Relaxed structures: In0.1875Al0.8125P/MgS0.8125Se0.1875 on GaAs(110)

Each layer is strained to the substrate's lattice, and an alloy is one quasirandom cell.

A superlattice of the two layers (Al26In6Mg32P32S26Se6), relaxed in r2SCAN:
128
Lattice="7.9917 0 0 0 11.302 0 0 0 31.7723" pbc="T T T"
P 1.998 4.147 0.996
P 5.995 4.154 1.022
P 2.111 9.911 1.034
P 5.882 9.912 1.018
Al 3.993 0.022 1.072
In 0.004 5.648 1.097
In 3.993 5.645 1.091
In 0.004 11.292 1.08
P 3.997 1.525 2.949
P 0 1.61 3.034
Al 2.015 2.916 2.996
Al 5.978 2.919 3.012
P 0 7.295 3.024
P 3.997 7.266 3.038
Al 2.015 8.624 3.007
Al 5.977 8.629 2.998
Al 0 0.119 4.88
Al 3.996 0.111 4.877
P 2.007 4.393 4.89
P 5.985 4.395 4.901
Al 0 5.779 4.881
Al 3.996 5.766 4.882
P 1.996 10.065 4.904
P 5.996 10.065 4.9
P 0 1.605 6.714
P 0 7.282 6.726
P 3.996 7.258 6.717
P 3.996 1.519 6.799
Al 2.013 2.909 6.777
Al 5.979 2.908 6.782
Al 2.013 8.61 6.789
Al 5.979 8.61 6.787
Al 3.996 0.099 8.746
In 0 0.096 8.765
P 1.998 4.187 8.766
P 5.994 4.187 8.766
In 0 5.75 8.76
In 3.996 5.749 8.767
P 2.099 9.935 8.766
P 5.893 9.935 8.766
P 3.996 1.508 10.69
Al 2.013 2.901 10.75
Al 5.979 2.9 10.746
Al 2.015 8.615 10.749
P 0 1.593 10.819
P 0 7.288 10.785
P 3.996 7.256 10.814
Al 5.977 8.615 10.75
Al 3.996 0.122 12.627
P 2.001 4.401 12.632
P 5.99 4.403 12.622
Al 0 5.786 12.632
Al 0 0.127 12.674
Al 3.996 5.777 12.663
P 1.997 10.061 12.652
P 5.995 10.061 12.656
P 3.997 1.571 14.5
P 7.99 1.566 14.549
Al 1.995 2.87 14.466
Al 5.996 2.872 14.451
P 0 7.206 14.528
P 3.996 7.213 14.542
Al 1.997 8.513 14.464
Al 5.995 8.516 14.471
S 2 4.124 16.437
S 5.992 4.13 16.41
Mg 0.003 5.586 16.44
Mg 3.993 5.588 16.447
S 1.998 9.782 16.421
S 5.994 9.779 16.436
Mg 3.992 11.258 16.436
Mg 0.003 11.251 16.465
Mg 5.993 2.674 18.399
Mg 1.998 8.316 18.401
Mg 5.993 8.297 18.415
S 0.016 1.313 18.5
S 3.98 1.308 18.487
Mg 1.999 2.735 18.483
S 0.01 6.91 18.496
S 3.985 6.911 18.501
Mg -0.001 0.001 20.548
Mg 3.996 0.005 20.547
S 1.998 4.111 20.522
Se 5.993 4.104 20.504
Mg 0.057 5.591 20.55
Mg 3.938 5.59 20.55
Se 1.998 9.755 20.502
Se 5.993 9.755 20.504
S 0.014 1.314 22.6
S 3.982 1.309 22.613
Mg 1.999 2.742 22.566
Mg 5.992 2.687 22.619
S 0.008 6.925 22.601
S 3.988 6.926 22.597
Mg 1.998 8.338 22.619
Mg 5.993 8.325 22.613
S 1.999 4.117 24.585
S 5.992 4.12 24.584
Mg 0.003 5.513 24.598
Mg 3.993 5.514 24.59
S 1.998 9.773 24.583
S 5.993 9.773 24.583
Mg 0.006 11.183 24.588
Mg 3.988 11.187 24.616
Mg 1.996 8.326 26.543
Mg 5.994 8.313 26.548
S 0.013 1.321 26.567
S 3.981 1.31 26.622
Mg 1.999 2.744 26.607
Mg 5.99 2.688 26.553
S 0.008 6.911 26.601
S 3.987 6.919 26.585
S 2.002 4.106 28.646
Mg 3.937 5.586 28.64
Se 1.998 9.762 28.632
Se 5.995 9.763 28.628
Mg 0 11.296 28.613
Se 5.987 4.097 28.664
Mg 0.056 5.586 28.668
Mg 3.997 11.291 28.69
S 0.017 1.334 30.649
Mg 2.012 2.752 30.702
S 0.009 7.001 30.682
S 3.986 6.967 30.66
S 3.982 1.241 30.83
Mg 5.984 2.689 30.785
Mg 2.015 8.415 30.792
Mg 5.976 8.399 30.779
